Relaxed structures from a DFT study of an ordered monolayer of the amine C8H19N (R-NH2 → RNH2*, R = octyl) on bare monoclinic WO3(001)

They can include metastable forms, forms that only their symmetry keeps from distorting, and reference structures, such as a clean host or a free molecule. Many lattices were held, and may come from another functional. Learned potentials proposed many of the starting structures, and made any amorphous part.

A slab (16 C, 38 H, 2 N, 48 O and 16 W atoms), relaxed in rev-vdW-DF2 with the first 32 atoms held:
120
Lattice="5.1873 5.2081 0 -5.2289 5.2081 0 0 0 48" pbc="T T F"
O -1.098 1.441 1.007
O -0.805 6.32 1
O -2.29 4.812 2.746
O 2.88 4.854 2.699
W -1.08 6.256 2.661
W 4.048 6.331 2.661
O -4.856 5.127 2.781
O -2.564 7.489 2.782
O 0.109 2.528 3.24
O 0.368 5.108 3.168
O 2.628 7.508 3.171
O 0.051 7.768 3.194
W 1.564 3.659 3.407
W -3.744 3.763 3.408
O 4.067 5.947 4.964
O -1.424 6.228 4.976
O 1.916 3.687 5.095
O -3.694 4.072 5.104
W -1.072 1.102 6.664
O 0.459 2.131 6.727
O -2.209 2.538 6.728
O 0.05 4.708 6.725
W -1.014 6.202 6.665
O 0.395 7.387 6.666
O 2.626 5.152 7.223
O -2.19 7.699 7.233
O -0.018 9.959 7.222
W 1.601 3.622 7.293
W -3.709 3.694 7.293
O -2.533 5.107 7.284
O -0.984 1.367 8.868
O -0.675 6.237 8.857
O 1.18 3.581 9.008
O 1.511 8.438 8.996
O 3.11 4.644 10.511
O -2.035 4.595 10.613
O -4.63 5.111 10.604
W 4.228 6.126 10.588
W -1.046 6.188 10.592
O -2.568 7.254 10.593
W 1.571 3.59 11.146
O 0.544 5.14 11.13
O 2.681 7.224 11.14
O 0.025 7.737 11.121
W 1.606 8.742 11.149
O 0.093 2.467 11.22
O 4.22 5.704 12.737
O -1.368 6.112 12.738
O 2.072 3.562 12.851
O -3.537 3.954 12.873
O -1.976 2.443 14.442
O 0.19 4.543 14.437
W -0.867 6.06 14.449
O 0.591 7.226 14.374
W -0.902 0.923 14.47
O 0.68 1.924 14.462
W -3.526 3.535 15.015
W 1.766 3.462 15.006
O -2.369 5.011 15.118
O 2.753 5.066 15.061
O -1.944 7.597 15.052
O 0.118 9.807 15.085
N -0.887 1.483 16.744
O 1.256 3.393 16.691
N -0.249 6.024 16.717
H 0.705 6.417 16.687
O 1.727 8.196 16.685
H -0.13 2.187 16.798
H -1.764 2.012 16.89
H -0.125 5.042 17.002
H -1.309 7.73 17.327
H -2.805 5.641 17.464
H -0.239 10.05 17.523
H 2.515 4.836 17.799
C -0.991 6.774 17.767
C 4.471 5.747 17.884
C -2.188 6.002 18.305
C 3.141 5.378 18.528
H -0.058 1.01 18.638
H -0.295 7.005 18.596
H -1.218 4.077 18.684
H 2.593 6.303 18.797
H -2.816 6.712 18.87
H -3.619 3.677 19.071
C -1.808 4.841 19.23
H 1.512 3.387 19.508
H -1.194 8.895 19.531
C 3.338 4.512 19.772
C -3.028 4.172 19.864
H -1.142 5.225 20.03
C 2.043 3.915 20.325
H -3.683 4.955 20.295
H -1.981 2.406 20.569
H 3.842 5.104 20.561
H 1.363 4.724 20.652
H 0.774 7.093 20.737
C -2.684 3.166 20.961
H 0.524 1.751 21.162
H -2.2 7.389 21.153
C 2.299 2.948 21.482
C 1.266 7.684 21.536
H -2.141 3.684 21.777
H 0.527 8.451 21.837
C 1.045 2.248 22.006
H 2.79 3.489 22.315
H 0.334 2.998 22.4
H 2.299 6.01 22.434
H -0.194 5.493 22.495
H -3.171 5.673 22.685
C 1.558 6.774 22.728
H 4.75 5.205 22.802
C -3.879 6.421 23.09
C 0.301 6.097 23.275
H 2.038 7.37 23.527
C 0.101 0.508 23.617
H -0.431 6.844 23.624
H -3.35 6.916 23.926
H -0.599 1.227 24.073
H 0.531 5.429 24.12
H -4.878 4.959 24.378

A slab (16 C, 38 H, 2 N, 48 O and 16 W atoms), relaxed in rev-vdW-DF2 with the first 32 atoms held:
120
Lattice="5.1873 5.2081 0 -5.2289 5.2081 0 0 0 48" pbc="T T F"
O -1.098 1.441 1.007
O -0.805 6.32 1
O -2.29 4.812 2.746
O 2.88 4.854 2.699
W -1.08 6.256 2.661
W 4.048 6.331 2.661
O -4.856 5.127 2.781
O -2.564 7.489 2.782
O 0.109 2.528 3.24
O 0.368 5.108 3.168
O 2.628 7.508 3.171
O 0.051 7.768 3.194
W 1.564 3.659 3.407
W -3.744 3.763 3.408
O 4.067 5.947 4.964
O -1.424 6.228 4.976
O 1.916 3.687 5.095
O -3.694 4.072 5.104
W -1.072 1.102 6.664
O 0.459 2.131 6.727
O -2.209 2.538 6.728
O 0.05 4.708 6.725
W -1.014 6.202 6.665
O 0.395 7.387 6.666
O 2.626 5.152 7.223
O -2.19 7.699 7.233
O -0.018 9.959 7.222
W 1.601 3.622 7.293
W -3.709 3.694 7.293
O -2.533 5.107 7.284
O -0.984 1.367 8.868
O -0.675 6.237 8.857
O 1.181 3.582 9.009
O 1.512 8.443 8.997
O 3.111 4.641 10.512
O -2.031 4.598 10.628
O -4.629 5.113 10.607
W 4.223 6.127 10.586
W -1.04 6.192 10.596
O -2.568 7.25 10.591
W 1.572 3.585 11.147
O 0.547 5.139 11.138
O 2.676 7.224 11.13
O 0.025 7.74 11.116
O 0.09 2.47 11.213
W 1.607 8.748 11.151
O 4.213 5.727 12.721
O -1.357 6.133 12.756
O 2.078 3.534 12.85
O -3.543 3.943 12.878
O 0.181 4.524 14.411
O 0.602 7.211 14.423
O 0.673 1.911 14.488
O -1.982 2.458 14.463
W -0.851 6.043 14.467
W 4.244 6.129 14.46
W 1.765 3.419 14.999
W -3.543 3.556 15.029
O 2.733 5.063 15.003
O -2.382 5.025 15.121
O -1.936 7.594 15.106
O 0.099 9.807 15.052
N -0.94 1.392 16.737
O 1.258 3.442 16.689
H 0.471 5.201 16.733
N -0.236 5.952 16.743
O 1.69 8.266 16.716
H -1.816 1.921 16.881
H -0.177 2.073 16.907
H 0.289 6.818 16.949
H 3.547 4.776 17.516
H -1.949 4.989 17.537
H 0.072 10.227 17.638
C 4.326 5.52 17.753
H -2.351 7.435 17.767
C -1.141 5.652 17.889
C -1.709 6.921 18.501
H -0.567 5.094 18.655
H 2.391 7.248 18.703
H -0.872 7.612 18.731
C 4.151 6.058 19.173
H -0.315 1.674 19.328
H 2.037 5.696 19.477
C 2.737 6.555 19.49
H 1.439 3.172 19.58
H -3.303 5.923 19.586
C -2.501 6.662 19.783
H 4.435 5.263 19.887
C 2.123 2.743 20.339
H 0.931 8.482 20.284
H 2.932 3.488 20.467
H -1.84 6.201 20.544
H -1.821 2.916 20.833
C 2.643 7.284 20.831
C 1.245 7.83 21.124
H 0.521 6.992 21.151
H 0.104 4.302 21.358
H 0.583 1.828 21.563
C 1.382 2.587 21.665
H 2.958 6.609 21.653
H -0.597 9.756 21.914
C 0.777 3.906 22.146
H 1.584 4.658 22.257
H 2.077 2.196 22.435
H -3.328 4.269 22.386
C 1.162 8.617 22.432
H -0.937 8.265 22.798
C -0.244 9.125 22.751
H -1.294 5.523 23.117
H -0.799 3.046 23.35
H 1.519 7.982 23.267
C 0.002 3.802 23.459
C -0.606 5.137 23.889
H -4.844 5.593 24.018
H 0.179 5.898 24.042
C -0.32 9.921 24.052
H 3.885 5.073 24.248
H 0.674 3.424 24.251
H -1.174 5.046 24.827
H -0.012 9.304 24.913

A slab (8 C, 19 H, 1 N, 48 O and 16 W atoms), relaxed in rev-vdW-DF2 with the first 32 atoms held:
92
Lattice="5.1873 5.2081 0 -5.2289 5.2081 0 0 0 48" pbc="T T F"
O -1.098 1.441 1.007
O -0.805 6.32 1
O -2.29 4.812 2.746
O 2.88 4.854 2.699
W -1.08 6.256 2.661
W 4.048 6.331 2.661
O -4.856 5.127 2.781
O -2.564 7.489 2.782
O 0.109 2.528 3.24
O 0.368 5.108 3.168
O 2.628 7.508 3.171
O 0.051 7.768 3.194
W 1.564 3.659 3.407
W -3.744 3.763 3.408
O 4.067 5.947 4.964
O -1.424 6.228 4.976
O 1.916 3.687 5.095
O -3.694 4.072 5.104
W -1.072 1.102 6.664
O 0.459 2.131 6.727
O -2.209 2.538 6.728
O 0.05 4.708 6.725
W -1.014 6.202 6.665
O 0.395 7.387 6.666
O 2.626 5.152 7.223
O -2.19 7.699 7.233
O -0.018 9.959 7.222
W 1.601 3.622 7.293
W -3.709 3.694 7.293
O -2.533 5.107 7.284
O -0.984 1.367 8.868
O -0.675 6.237 8.857
O 1.194 3.577 9.012
O 1.517 8.439 8.997
O 3.117 4.643 10.544
O -2.029 4.598 10.627
O -4.622 5.101 10.612
W 4.242 6.124 10.573
W -1.028 6.182 10.599
O -2.553 7.258 10.639
O 0.542 5.136 11.13
O 2.7 7.213 11.144
O 0.04 7.729 11.133
O 0.095 2.455 11.222
W 1.579 3.583 11.179
W 1.623 8.732 11.168
O 4.264 5.656 12.731
O -1.365 6.12 12.78
O 2.006 3.58 12.895
O -3.5 3.908 12.893
W 4.263 6.084 14.427
W -1.043 6.24 14.532
O 0.081 7.728 14.532
O 0.121 2.414 14.551
O 0.521 5.104 14.558
O 2.738 7.212 14.576
W -3.521 3.524 15.103
W 1.57 3.636 15.122
O -2.023 4.646 15.097
O -4.694 5.083 15.096
O -2.525 7.276 15.065
O 3.134 4.728 15.203
O 1.128 3.651 16.797
N -0.545 6.259 16.831
O 1.561 8.318 16.786
H 0.344 6.778 16.912
H -3.211 5.906 17.002
H -0.321 5.287 17.09
H -1.747 7.847 17.531
H -0.099 0.349 17.819
C -1.482 6.827 17.85
C -2.721 5.957 17.985
H -2.418 4.923 18.238
H 2.701 5.133 18.508
H 1.256 2.311 18.792
H -0.953 6.911 18.816
C 0.176 0.439 18.889
C -3.755 6.457 18.994
H -1.241 2.035 19.233
H 0.317 9.818 19.232
H 0.247 4.616 19.303
C -1.01 1.033 19.646
C 2.931 5.357 19.569
H 1.403 6.88 19.679
H 3.152 4.379 20.042
H -3.356 6.401 20.025
C 1.694 5.967 20.233
C 0.519 4.991 20.304
H -0.739 1.192 20.707
H -0.376 5.455 20.751
H 0.777 4.11 20.915
H 1.956 6.301 21.254

A slab (8 C, 19 H, 1 N, 48 O and 16 W atoms), relaxed in rev-vdW-DF2 with the first 32 atoms held:
92
Lattice="5.1873 5.2081 0 -5.2289 5.2081 0 0 0 48" pbc="T T F"
O -1.098 1.441 1.007
O -0.805 6.32 1
O -2.29 4.812 2.746
O 2.88 4.854 2.699
W -1.08 6.256 2.661
W 4.048 6.331 2.661
O -4.856 5.127 2.781
O -2.564 7.489 2.782
O 0.109 2.528 3.24
O 0.368 5.108 3.168
O 2.628 7.508 3.171
O 0.051 7.768 3.194
W 1.564 3.659 3.407
W -3.744 3.763 3.408
O 4.067 5.947 4.964
O -1.424 6.228 4.976
O 1.916 3.687 5.095
O -3.694 4.072 5.104
W -1.072 1.102 6.664
O 0.459 2.131 6.727
O -2.209 2.538 6.728
O 0.05 4.708 6.725
W -1.014 6.202 6.665
O 0.395 7.387 6.666
O 2.626 5.152 7.223
O -2.19 7.699 7.233
O -0.018 9.959 7.222
W 1.601 3.622 7.293
W -3.709 3.694 7.293
O -2.533 5.107 7.284
O -0.984 1.367 8.868
O -0.675 6.237 8.857
O 1.2 3.578 9.013
O 1.513 8.444 8.998
O -2.032 4.598 10.629
O 3.119 4.645 10.553
O -4.624 5.105 10.622
W 4.24 6.132 10.575
W -1.029 6.178 10.598
O -2.552 7.258 10.644
O 0.544 5.138 11.13
O 2.695 7.216 11.137
O 0.036 7.729 11.134
O 0.094 2.462 11.217
W 1.583 3.585 11.184
W 1.615 8.733 11.171
O 4.259 5.689 12.738
O -1.358 6.11 12.784
O 2.001 3.577 12.902
O -3.506 3.9 12.898
W 4.256 6.097 14.439
W -1.044 6.21 14.536
O 0.113 2.425 14.592
O 0.527 5.097 14.573
O 2.726 7.209 14.613
O 0.073 7.718 14.556
W 1.586 3.625 15.142
O -2.027 4.638 15.095
O -4.693 5.094 15.096
O -2.524 7.264 15.071
W 1.641 8.732 15.118
O 3.15 4.719 15.198
O 1.189 3.664 16.825
N -0.566 6.294 16.847
O 1.537 8.364 16.808
H 0.41 5.978 16.925
H -3.3 6.003 17.066
H -0.534 7.29 17.107
H -1.375 4.493 17.574
H 5.071 5.151 17.921
C -1.357 5.551 17.875
C -2.77 6.087 18.027
H -2.743 7.166 18.267
H 2.77 4.45 18.763
H -0.822 5.61 18.84
C 0.164 0.255 18.947
H -0.131 1.317 19.042
H -3.293 4.25 19.038
C -3.55 5.323 19.102
H 0.491 3.597 19.586
C 3.056 4.704 19.803
H -0.341 8.764 19.842
C 4.574 4.614 19.952
H 2.73 5.751 19.962
H -3.242 5.66 20.11
H 2.651 2.744 20.609
C 0.791 3.851 20.616
C 2.309 3.783 20.77
H 0.418 4.866 20.834
H 4.86 4.907 20.981
H 0.28 3.156 21.3
H 2.592 4.038 21.808

A slab (8 C, 19 H, 1 N, 48 O and 16 W atoms), relaxed in rev-vdW-DF2 with the first 32 atoms held:
92
Lattice="5.1873 5.2081 0 -5.2289 5.2081 0 0 0 48" pbc="T T F"
O -1.098 1.441 1.007
O -0.805 6.32 1
O -2.29 4.812 2.746
O 2.88 4.854 2.699
W -1.08 6.256 2.661
W 4.048 6.331 2.661
O -4.856 5.127 2.781
O -2.564 7.489 2.782
O 0.109 2.528 3.24
O 0.368 5.108 3.168
O 2.628 7.508 3.171
O 0.051 7.768 3.194
W 1.564 3.659 3.407
W -3.744 3.763 3.408
O 4.067 5.947 4.964
O -1.424 6.228 4.976
O 1.916 3.687 5.095
O -3.694 4.072 5.104
W -1.072 1.102 6.664
O 0.459 2.131 6.727
O -2.209 2.538 6.728
O 0.05 4.708 6.725
W -1.014 6.202 6.665
O 0.395 7.387 6.666
O 2.626 5.152 7.223
O -2.19 7.699 7.233
O -0.018 9.959 7.222
W 1.601 3.622 7.293
W -3.709 3.694 7.293
O -2.533 5.107 7.284
O -0.984 1.367 8.868
O -0.675 6.237 8.857
O 1.2 3.577 9.013
O 1.519 8.446 8.999
O -2.028 4.601 10.641
O 3.122 4.643 10.552
O -4.622 5.111 10.621
W 4.236 6.133 10.575
W -1.024 6.186 10.599
O -2.555 7.254 10.643
O 0.551 5.141 11.126
O 2.692 7.217 11.14
O 0.035 7.737 11.122
O 0.091 2.466 11.218
W 1.582 3.583 11.183
W 1.618 8.742 11.171
O 4.262 5.689 12.731
O -1.329 6.115 12.782
O 2.01 3.568 12.899
O -3.524 3.9 12.901
W 4.304 6.041 14.443
W -0.931 6.105 14.52
O 0.579 7.219 14.478
O -1.954 2.377 14.608
O 0.174 4.575 14.58
O 0.619 1.928 14.683
O -2.386 4.99 15.124
O 2.793 5.079 15.118
O -2.003 7.61 15.081
W 1.694 8.678 15.113
O 0.121 9.801 15.111
W 1.688 3.508 15.151
O 1.34 3.522 16.846
N -0.415 6.16 16.82
O 1.679 8.255 16.793
H 0.561 5.841 16.887
H -3.146 6.013 17.117
H -0.382 7.151 17.092
H -1.297 4.367 17.489
C -1.21 5.409 17.836
H 0.015 10.288 17.936
C -2.587 6.011 18.064
H -2.491 7.071 18.364
H 2.943 4.346 18.773
H -0.645 5.39 18.785
H -3.126 4.152 19.026
C -4.89 5.374 18.967
H 0.048 1.228 19.078
C -3.375 5.224 19.117
H 0.671 3.487 19.593
C 3.23 4.605 19.811
H -0.168 8.666 19.839
H 2.905 5.654 19.965
C -0.481 9.722 19.961
H -3.067 5.531 20.134
C 0.965 3.754 20.621
H -2.402 7.859 20.635
C 2.482 3.691 20.784
H 0.59 4.772 20.825
H -0.197 10.004 20.993
H 0.45 3.067 21.312
H 2.76 3.957 21.82
